Relaxed structures from a DFT study of randomly placed Ti atoms on Ta sites in TaC (Fm-3m); 12.0 per 100 lattice sites, or 24% of the Ta sites

They can include metastable forms, forms that only their symmetry keeps from distorting, and reference structures, such as a clean host or a free molecule. Many lattices were held, and may come from another functional. Learned potentials proposed many of the starting structures, and made any amorphous part.

A periodic cell (104 C, 79 Ta and 25 Ti atoms), relaxed in PBEsol with the lattice free:
208
Lattice="6.616 -8.8228 6.6126 -11.0345 -6.6216 0.0019 4.4156 -6.6214 -11.0315" pbc="T T T"
C -4.416 -15.465 -8.839
Ta -4.4 -13.24 -8.833
C -2.211 -13.246 -8.845
Ta -0.018 -13.225 -8.827
C -4.411 -11.035 -8.805
Ta -2.204 -11.042 -8.812
C -0.004 -11.026 -8.805
Ta 2.19 -11.021 -8.806
C -2.203 -8.822 -8.823
Ta 0.004 -8.826 -8.809
C 2.208 -8.821 -8.809
Ta 4.427 -8.838 -8.823
Ta 2.184 -6.61 -8.839
C 4.411 -6.625 -8.829
Ti -2.232 -17.658 -6.589
C -0.028 -17.654 -6.619
Ta -4.386 -15.482 -6.602
C -2.213 -15.464 -6.605
Ta -0.036 -15.463 -6.61
C 2.203 -15.447 -6.612
C -4.414 -13.232 -6.623
Ta -2.205 -13.217 -6.598
C -0.002 -13.22 -6.619
Ta 2.202 -13.233 -6.614
C 4.416 -13.235 -6.593
Ta 6.634 -13.209 -6.591
C -6.602 -11.035 -6.619
Ti -4.41 -11.044 -6.609
C -2.208 -11.03 -6.602
Ti 0.003 -11.022 -6.605
C 2.192 -11.013 -6.615
Ta 4.425 -11.037 -6.604
C 6.635 -11.031 -6.618
C -4.411 -8.824 -6.617
Ta -2.22 -8.837 -6.603
C 0.013 -8.837 -6.624
Ti 2.197 -8.825 -6.609
C 4.398 -8.83 -6.62
Ta -0.001 -6.604 -6.609
C 2.202 -6.636 -6.606
Ta 4.404 -6.621 -6.612
Ta 2.198 -4.42 -6.62
C -0.023 -19.863 -4.416
Ta 2.229 -19.862 -4.43
C -2.229 -17.658 -4.431
Ta -0.032 -17.655 -4.417
C 2.204 -17.646 -4.412
Ta 4.435 -17.648 -4.43
C 6.619 -17.628 -4.43
C -4.399 -15.469 -4.421
Ti -2.215 -15.47 -4.419
C -0.022 -15.444 -4.413
Ta 2.213 -15.42 -4.404
C 4.431 -15.422 -4.41
Ti 6.615 -15.42 -4.414
C 8.805 -15.427 -4.416
Ta -4.391 -13.228 -4.427
C -2.206 -13.244 -4.415
Ta -0.017 -13.229 -4.417
C 2.226 -13.241 -4.394
Ti 4.435 -13.237 -4.403
C 6.618 -13.237 -4.404
Ti 8.797 -13.233 -4.413
Ta 2.205 -11.054 -4.42
C 4.433 -11.054 -4.416
Ti 6.634 -11.053 -4.406
Ta -6.626 -11.035 -4.412
C -4.395 -11.034 -4.432
Ti -2.204 -11.03 -4.436
C -0.017 -11.034 -4.433
C -6.619 -8.827 -4.388
Ta -4.412 -8.831 -4.426
C -2.207 -8.821 -4.418
Ta 0.003 -8.831 -4.44
C 2.207 -8.816 -4.433
Ta 4.402 -8.83 -4.424
C -4.394 -6.623 -4.433
Ti -2.226 -6.605 -4.439
C -0.006 -6.622 -4.421
Ti 2.209 -6.627 -4.427
C 4.4 -6.622 -4.414
Ta -0.005 -4.421 -4.406
C 2.207 -4.436 -4.418
Ta -0.002 -19.864 -2.215
Ta -2.228 -17.67 -2.236
C -0.004 -17.65 -2.211
Ta 2.21 -17.654 -2.192
Ta -4.407 -15.456 -2.24
C -2.206 -15.451 -2.233
Ta 0.008 -15.424 -2.201
C 2.212 -15.426 -2.191
Ta 4.417 -15.402 -2.208
C 6.614 -15.424 -2.229
C -4.416 -13.242 -2.212
Ta -2.202 -13.236 -2.225
C 0.024 -13.241 -2.193
Ti 2.214 -13.247 -2.196
C 4.415 -13.243 -2.211
Ti 6.617 -13.241 -2.244
C 8.803 -13.24 -2.231
Ta 0 -11.056 -2.214
C 2.21 -11.056 -2.214
Ta 4.424 -11.082 -2.226
C 6.618 -11.056 -2.234
C -6.621 -11.01 -2.189
Ta -4.425 -11.023 -2.209
C -2.211 -11.033 -2.233
C -8.824 -8.827 -2.187
Ti -6.63 -8.834 -2.176
C -4.439 -8.825 -2.211
Ta -2.205 -8.829 -2.235
C 0.001 -8.832 -2.213
Ta 2.207 -8.817 -2.218
C 4.413 -8.834 -2.212
C -6.618 -6.625 -2.192
Ta -4.435 -6.623 -2.205
C -2.214 -6.619 -2.235
Ta 0.001 -6.619 -2.234
C 2.205 -6.616 -2.231
Ta 4.402 -6.605 -2.211
Ta -2.209 -4.405 -2.215
C -0.002 -4.39 -2.206
Ta 2.215 -4.398 -2.204
Ti 0.017 -2.208 -2.193
C -2.207 -17.655 -0.004
Ta 0.018 -17.653 -0.011
C -4.414 -15.454 -0.007
Ta -2.206 -15.438 -0.008
C 0.023 -15.43 -0.001
Ti 2.219 -15.404 -0.008
C 4.397 -15.428 0.008
Ti 0.017 -13.251 -0.018
C 2.212 -13.256 -0.019
Ti 4.412 -13.253 -0.009
Ta -4.427 -13.227 -0.002
C -2.183 -13.244 -0.006
C 6.598 -13.242 -0.029
C 0.005 -11.059 -0.004
Ta 2.207 -11.071 -0.02
C 4.411 -11.061 -0.005
Ta 6.609 -11.062 -0.02
Ti -6.648 -11.019 -0.013
C -4.438 -11.03 -0.003
Ta -2.191 -11.046 0.001
Ti -8.809 -8.836 -0.009
C -6.642 -8.825 -0.015
Ta -4.446 -8.826 -0.008
C -2.215 -8.826 -0.01
Ta 0.001 -8.827 0.002
C 2.209 -8.829 -0.003
Ta 4.416 -8.83 -0.006
C -8.812 -6.639 0.005
Ti -6.634 -6.626 -0.018
C -4.438 -6.62 -0.004
Ta -2.204 -6.614 0.001
C 0.003 -6.613 -0.009
Ta 2.213 -6.596 0.008
C 4.41 -6.594 -0.003
C -6.621 -4.432 -0.014
Ta -4.438 -4.417 -0.024
C -2.21 -4.409 0.002
Ta 0.019 -4.388 -0.006
C 2.222 -4.39 0.015
Ta -2.23 -2.203 -0.022
C 0.013 -2.201 -0.014
Ta 0.002 -0.013 -0.013
Ta -2.207 -17.654 2.219
Ta -4.421 -15.457 2.223
C -2.205 -15.45 2.204
Ta 0.011 -15.438 2.198
C 4.41 -13.26 2.178
C -4.416 -13.242 2.208
Ta -2.186 -13.242 2.211
C 0.004 -13.246 2.202
Ta 2.203 -13.244 2.2
Ta 0.012 -11.057 2.216
C -6.644 -11.027 2.206
Ta -4.442 -11.034 2.204
C -2.213 -11.033 2.206
C 2.21 -11.036 2.221
Ta 4.41 -11.048 2.218
C 6.619 -11.036 2.222
Ta -6.646 -8.846 2.184
C -4.425 -8.823 2.206
Ta -2.208 -8.825 2.21
C 0 -8.825 2.21
Ta 2.207 -8.84 2.211
C 4.409 -8.821 2.206
C -2.208 -6.614 2.208
Ta 0.014 -6.597 2.206
C 2.205 -6.597 2.215
Ta 4.395 -6.582 2.204
C 0.021 -4.408 2.209
Ti 2.226 -4.399 2.19
C -4.419 -15.464 4.414
Ta -2.185 -15.462 4.427
Ta -4.449 -13.225 4.423
C -2.193 -13.241 4.412
Ti 0.01 -13.238 4.422
C 2.185 -13.22 4.402
Ta -2.195 -11.038 4.411
C 0.016 -11.048 4.415
Ti 2.183 -11.035 4.419
C 4.41 -11.031 4.409
Ta 0.024 -8.813 4.43
C 2.206 -8.837 4.432
Ta 4.388 -8.834 4.431
C 4.405 -6.599 4.433

A periodic cell (104 C, 79 Ta and 25 Ti atoms), relaxed in PBEsol with the lattice free:
208
Lattice="-11.0227 -0.0006 -6.6161 -4.4081 8.8348 8.8206 4.4093 8.8358 -8.8208" pbc="T T T"
C -6.595 8.823 -13.248
Ti -4.427 8.821 -13.243
Ta -8.798 6.633 -11.038
C -6.607 6.63 -11.046
Ta -4.409 6.634 -11.013
C -8.811 8.84 -11.031
Ta -6.573 8.838 -11.035
C -4.408 8.85 -11.026
Ta -2.241 8.847 -11.009
C -0.002 8.841 -11.02
C -6.591 11.043 -11.031
Ti -4.398 11.036 -11.03
Ta -8.82 4.412 -8.831
C -6.59 4.419 -8.819
C -8.813 6.622 -8.819
Ta -6.575 6.628 -8.804
C -4.391 6.632 -8.808
Ti -2.244 6.631 -8.808
Ta -8.816 8.831 -8.82
C -6.583 8.834 -8.824
Ti -4.387 8.845 -8.818
C -2.225 8.837 -8.821
Ta -0.029 8.846 -8.812
C 2.22 8.837 -8.818
C -8.814 11.049 -8.829
Ta -6.593 11.041 -8.825
C -4.386 11.025 -8.84
Ti -2.209 11.051 -8.822
Ta -8.811 13.274 -8.795
C -6.611 13.254 -8.811
C -11.022 2.187 -6.611
Ta -8.834 2.204 -6.594
C -6.62 2.208 -6.615
Ta -11.033 4.44 -6.579
C -8.817 4.413 -6.591
Ta -6.591 4.426 -6.608
C -4.411 4.44 -6.613
Ta -2.235 4.437 -6.627
Ta -8.833 6.614 -6.591
C -6.589 6.623 -6.612
Ti -4.387 6.628 -6.622
C -2.223 6.632 -6.621
Ta -0.029 6.625 -6.62
C 2.223 6.629 -6.618
C -8.809 8.83 -6.614
Ta -6.572 8.819 -6.615
C -4.406 8.82 -6.621
Ta -2.228 8.834 -6.626
Ta 2.221 8.832 -6.631
C 0.002 8.855 -6.621
C -11.019 11.045 -6.611
Ta -8.811 11.045 -6.617
Ta -4.403 11.039 -6.625
C -2.185 11.042 -6.637
C -6.609 11.061 -6.623
Ti -0.005 11.063 -6.643
C 2.19 11.063 -6.618
C -4.425 13.245 -6.621
Ta -2.183 13.229 -6.64
C -8.8 13.276 -6.617
Ti -6.622 13.269 -6.615
C -6.637 15.449 -6.617
C -11.005 15.478 -6.615
Ti -8.844 15.475 -6.61
Ti -10.999 17.641 -6.604
Ta -10.998 2.203 -4.412
C -8.818 2.208 -4.391
Ta -6.636 2.218 -4.402
C -4.418 2.236 -4.407
C -11.024 4.428 -4.411
Ti -8.824 4.424 -4.4
C -6.612 4.417 -4.408
Ti -4.396 4.434 -4.423
C -2.229 4.44 -4.409
Ta -0.009 4.42 -4.414
Ti -11.038 6.614 -4.409
C -8.832 6.604 -4.411
Ta -6.582 6.615 -4.417
C -4.394 6.623 -4.427
Ti -2.241 6.624 -4.433
C -0.023 6.627 -4.416
C -11.023 8.811 -4.392
Ta -8.842 8.825 -4.403
C -6.591 8.831 -4.413
Ti -4.392 8.813 -4.423
C -2.226 8.815 -4.416
Ta -0.016 8.833 -4.429
Ta -11.031 11.037 -4.394
C -8.815 11.047 -4.406
Ta -6.601 11.044 -4.426
C -4.407 11.019 -4.418
Ta -2.203 11.045 -4.409
C -0.001 11.044 -4.437
Ta 2.194 11.056 -4.44
C -2.202 13.25 -4.4
C -11.018 13.277 -4.412
Ta -8.822 13.273 -4.438
C -6.615 13.256 -4.423
Ta -4.41 13.258 -4.414
Ta 0.004 13.254 -4.408
Ti -10.996 15.484 -4.427
C -8.835 15.48 -4.422
Ta -6.639 15.464 -4.433
C -4.414 15.465 -4.405
C -6.631 2.207 -2.185
Ta -4.419 2.229 -2.19
C -2.207 2.213 -2.2
Ta 0.009 2.202 -2.197
Ta -11.013 4.411 -2.245
C -8.819 4.397 -2.224
Ta -6.617 4.397 -2.201
C -4.411 4.417 -2.207
Ta -2.22 4.438 -2.201
C -0.004 4.416 -2.197
Ta -13.216 6.617 -2.22
C -11.026 6.637 -2.22
Ta -8.841 6.626 -2.23
C -6.613 6.624 -2.209
Ta -4.39 6.608 -2.204
C -2.207 6.622 -2.207
Ta -0.023 6.624 -2.214
C -13.211 8.842 -2.204
Ti -11.034 8.828 -2.214
C -8.838 8.834 -2.207
Ta -6.597 8.846 -2.209
C -4.406 8.829 -2.23
Ta -2.214 8.807 -2.218
C 0 8.836 -2.211
Ti -13.217 11.03 -2.203
C -11.038 11.026 -2.206
Ta -8.815 11.044 -2.186
C -6.612 11.048 -2.187
Ta -4.408 11.049 -2.211
C -2.203 11.06 -2.209
Ta -0.007 11.052 -2.2
C -13.225 13.232 -2.202
Ta -11.01 13.258 -2.203
C -8.818 13.258 -2.186
Ta -6.633 13.253 -2.173
C -4.392 13.255 -2.206
Ti -2.19 13.271 -2.207
C -0.01 13.274 -2.207
C -2.186 15.447 -2.2
C -6.618 15.463 -2.183
Ta -4.421 15.455 -2.19
Ti 0.008 15.461 -2.187
C -4.424 2.222 0.014
Ta -2.202 2.218 0.022
Ta -8.824 4.395 -0.004
C -6.593 4.395 -0.003
Ti -4.396 4.404 0.016
C -2.223 4.429 0.018
C -13.243 6.626 0.016
Ta -11.028 6.627 0.016
C -8.817 6.619 -0.006
Ta -6.608 6.61 -0.007
C -4.39 6.604 -0.004
Ti -2.202 6.602 0.03
C -0.022 6.623 0.019
Ta -13.239 8.82 0.001
C -11.025 8.833 -0.017
Ta -8.818 8.841 -0.011
Ta -4.403 8.837 0.004
C -2.208 8.814 -0.002
Ta -0.014 8.808 0.005
C -6.61 8.851 -0.006
C -13.226 11.04 -0.012
Ta -11.025 11.043 -0.017
C -4.427 11.044 -0.002
C -8.802 11.067 0.001
Ti -6.623 11.052 0.006
Ta -2.197 11.06 -0.017
Ti -8.802 13.262 0.014
C -6.632 13.263 0.002
Ta -4.416 13.256 -0.006
C -2.206 13.257 -0.018
Ta -0.002 13.282 -0.01
C -4.433 15.468 0.004
Ta -2.173 15.461 -0.006
C -4.39 4.401 2.188
Ti -2.218 4.423 2.185
Ta -8.815 6.612 2.205
C -6.606 6.617 2.204
Ta -4.396 6.605 2.181
C -2.191 6.606 2.193
C -13.243 8.822 2.224
Ta -11.045 8.827 2.218
C -8.829 8.836 2.207
Ta -6.619 8.842 2.194
C -4.403 8.828 2.206
Ta -2.18 8.825 2.214
Ta -4.407 11.048 2.208
C -2.203 11.042 2.22
Ta -8.81 11.06 2.193
C -6.613 11.051 2.188
C -4.409 13.257 2.204
Ta -2.186 13.258 2.221
C -2.2 4.418 4.389
Ta -6.601 6.615 4.431
C -4.4 6.625 4.428
C -11.049 8.837 4.416
Ta -8.816 8.837 4.416
C -6.613 8.838 4.414
Ta -4.404 8.832 4.413
C -4.392 11.042 4.416
Ta -6.628 11.058 4.411
Ta -6.587 8.825 6.635
C -4.405 8.815 6.637

A periodic cell (104 C, 79 Ta and 25 Ti atoms), relaxed in PBEsol with the lattice free:
208
Lattice="-0.0001 -8.8298 8.8295 -4.4149 8.8255 8.8254 -13.2276 -2.2021 -2.202" pbc="T T T"
C -13.226 -2.199 0.004
Ta -10.999 -2.201 0.002
C -8.8 -2.219 0.019
Ti -6.645 -2.214 0.016
Ta -8.816 0 0.005
C -6.618 -0.016 -0.002
C -13.22 -4.414 2.216
Ta -10.987 -4.41 2.205
C -8.816 -4.411 2.197
Ta -6.647 -4.401 2.189
Ta -13.23 -2.198 2.216
C -10.998 -2.201 2.211
Ti -8.81 -2.198 2.201
C -6.637 -2.202 2.197
Ta -4.419 -2.213 2.197
C -2.21 -2.206 2.204
Ta -0.007 -2.204 2.208
C -13.225 0.012 2.215
Ta -10.992 0.005 2.219
C -8.819 0.005 2.226
Ta -6.637 0.003 2.203
C -4.42 0.025 2.208
Ta -2.22 0.018 2.208
Ti -8.826 2.199 2.216
Ta -13.225 -8.825 4.443
C -13.23 -6.621 4.441
Ta -11.022 -6.631 4.429
C -8.816 -6.62 4.398
Ta -6.614 -6.61 4.426
Ta -13.237 -4.42 4.44
C -11.021 -4.408 4.427
Ta -8.809 -4.412 4.42
C -6.616 -4.409 4.439
Ta -4.421 -4.42 4.44
C -2.206 -4.416 4.427
C -13.226 -2.201 4.429
Ta -10.999 -2.181 4.42
C -8.82 -2.187 4.399
Ta -6.639 -2.197 4.431
C -4.419 -2.205 4.419
Ta -2.209 -2.207 4.417
Ta -13.223 0.013 4.443
C -11.004 0.003 4.44
Ti -8.822 -0.002 4.419
C -6.637 -0.002 4.432
Ta -4.419 0.016 4.424
C -2.209 -0.002 4.42
Ta -15.437 2.211 4.421
C -13.226 2.212 4.436
Ta -11.014 2.189 4.426
C -8.821 2.191 4.398
Ta -6.622 2.19 4.409
C -4.416 2.208 4.407
Ta -2.225 2.205 4.414
Ta -4.397 4.404 4.412
C -13.216 -8.802 6.627
Ti -11.028 -8.811 6.627
C -8.837 -8.822 6.624
Ti -13.224 -6.614 6.634
C -11.039 -6.628 6.629
Ta -8.818 -6.622 6.628
C -6.598 -6.609 6.626
Ti -4.414 -6.609 6.631
C -2.226 -6.635 6.627
C -13.248 -4.426 6.632
Ta -11.032 -4.405 6.64
C -8.8 -4.413 6.625
Ti -6.601 -4.426 6.639
C -4.428 -4.431 6.645
C -15.43 -2.223 6.649
Ta -13.232 -2.203 6.644
C -11.026 -2.188 6.646
Ta -8.821 -2.188 6.628
C -6.62 -2.206 6.627
Ta -4.424 -2.216 6.647
C -2.213 -2.208 6.649
Ta -15.443 0.008 6.642
C -13.214 0.02 6.63
Ti -11.03 -0.008 6.626
C -8.82 -0.001 6.606
Ti -6.612 0.012 6.616
C -4.434 0.015 6.625
Ta -2.221 -0.002 6.635
C -15.407 2.207 6.626
Ti -13.211 2.206 6.63
C -11.043 2.191 6.625
Ta -8.827 2.174 6.619
C -6.602 2.183 6.616
Ti -4.42 2.193 6.618
C -2.228 2.204 6.625
Ta -15.41 4.401 6.634
C -13.232 4.4 6.638
Ta -11.049 4.432 6.631
C -8.824 4.404 6.615
Ta -6.607 4.397 6.614
C -4.412 4.39 6.618
Ta -13.225 6.631 6.629
Ta -8.837 6.622 6.625
Ta -2.214 -4.413 6.658
Ta -13.221 -8.82 8.811
C -11.02 -8.826 8.814
Ta -4.417 -8.824 8.82
C -2.208 -8.823 8.808
C -13.23 -6.612 8.816
Ta -11.025 -6.627 8.829
Ta -6.597 -6.6 8.831
C -4.415 -6.603 8.83
Ta -2.232 -6.615 8.819
C -15.436 -4.392 8.831
Ta -13.251 -4.388 8.834
C -11.028 -4.388 8.831
Ta -8.821 -4.402 8.837
C -6.598 -4.412 8.812
Ti -4.417 -4.42 8.821
C -2.208 -4.396 8.831
Ti -15.44 -2.213 8.837
C -13.231 -2.204 8.849
Ti -11.022 -2.196 8.838
C -8.841 -2.209 8.849
Ta -6.618 -2.219 8.821
C -4.394 -2.227 8.833
Ti -2.207 -2.217 8.836
C -15.447 -0.022 8.83
Ta -13.217 -0.021 8.829
C -11.028 -0.021 8.812
Ta -8.838 -0.023 8.82
C -6.618 -0.011 8.805
Ta -4.399 0.006 8.83
Ta -15.404 2.208 8.832
C -13.229 2.218 8.833
Ta -11.061 2.201 8.822
C -8.827 2.201 8.827
Ta -6.596 2.188 8.817
C -4.407 2.2 8.828
C -15.413 4.415 8.83
Ti -13.221 4.419 8.836
C -11.047 4.43 8.825
Ta -8.831 4.422 8.823
C -6.622 4.411 8.822
Ta -4.418 4.391 8.829
C -8.853 6.623 8.827
Ta -6.614 6.634 8.811
C -4.402 6.615 8.822
C -8.817 -6.617 8.855
C -15.43 -6.592 11.035
Ta -13.239 -6.61 11.038
C -11.008 -6.615 11.041
C -6.618 -6.623 11.034
Ti -4.413 -6.606 11.023
C -2.23 -6.616 11.033
Ti -15.428 -4.388 11.029
C -13.247 -4.395 11.036
Ta -11.017 -4.384 11.032
C -8.82 -4.416 11.035
Ta -6.616 -4.421 11.03
C -4.413 -4.432 11.014
Ta -2.215 -4.412 11.011
C -15.415 -2.22 11.021
Ti -13.236 -2.219 11.024
C -11.031 -2.207 11.033
Ti -8.836 -2.202 11.03
C -6.634 -2.21 11.032
Ta -4.383 -2.213 11.022
Ta -15.421 -0.009 11.012
C -13.231 -0.003 11.033
Ta -11.039 -0.032 11.039
C -8.825 -0.018 11.034
Ta -6.618 -0.004 11.031
C -4.395 0.009 11.032
C -15.411 2.204 11.039
Ti -13.223 2.212 11.033
C -11.049 2.202 11.036
Ta -8.831 2.207 11.027
C -6.599 2.193 11.036
Ti -4.401 2.187 11.039
C -8.832 4.407 11.039
Ta -6.608 4.392 11.033
C -4.402 4.387 11.032
C -15.434 -4.408 13.226
Ta -13.226 -4.402 13.229
C -11.028 -4.394 13.244
Ta -8.838 -4.4 13.226
C -6.619 -4.415 13.241
Ta -15.424 -2.205 13.237
C -13.212 -2.209 13.222
Ti -11.033 -2.208 13.219
C -8.846 -2.21 13.221
Ta -6.626 -2.2 13.24
C -4.39 -2.211 13.232
Ta -13.235 -0.014 13.234
C -11.03 -0.023 13.246
Ta -4.402 -0.001 13.23
C -4.406 2.202 13.225
Ta -4.413 4.398 13.228
C -15.438 -0.005 13.259
Ta -8.827 -0.016 13.252
C -6.617 -0.007 13.258
C -8.826 2.202 13.259
Ta -6.62 2.194 13.257
Ta -17.639 -2.198 15.443
C -15.431 -2.189 15.446
C -11.031 -2.205 15.447
C -6.623 -2.189 15.441
Ta -4.412 -2.196 15.434
C -8.811 0.018 15.449
Ti -6.636 0.011 15.446
C -4.433 0.001 15.442
Ta -11.021 -0.016 15.451
